Relaxed crystal structures

FeCo3Ni3 (P63/m), relaxed in r2SCAN:
{"group": "P6_3/m", "cell": {"a": 6.56, "c": 4.026}, "sites": [["Fe", "2c", "1/3", "2/3", 0.25], ["Co", "6h", 0.045, 0.2333, 0.25], ["Ni", "6h", 0.4769, 0.382, 0.25]]}

FeCo3Ni3 (R3), relaxed in r2SCAN:
{"group": "R3", "cell": {"a": 6.559, "c": 6.067}, "sites": [["Fe", "3a", 0, 0, 0], ["Co", "9b", 0.1413, 0.4303, 0.0082], ["Ni", "9b", 0.8594, 0.5722, 0.003]]}
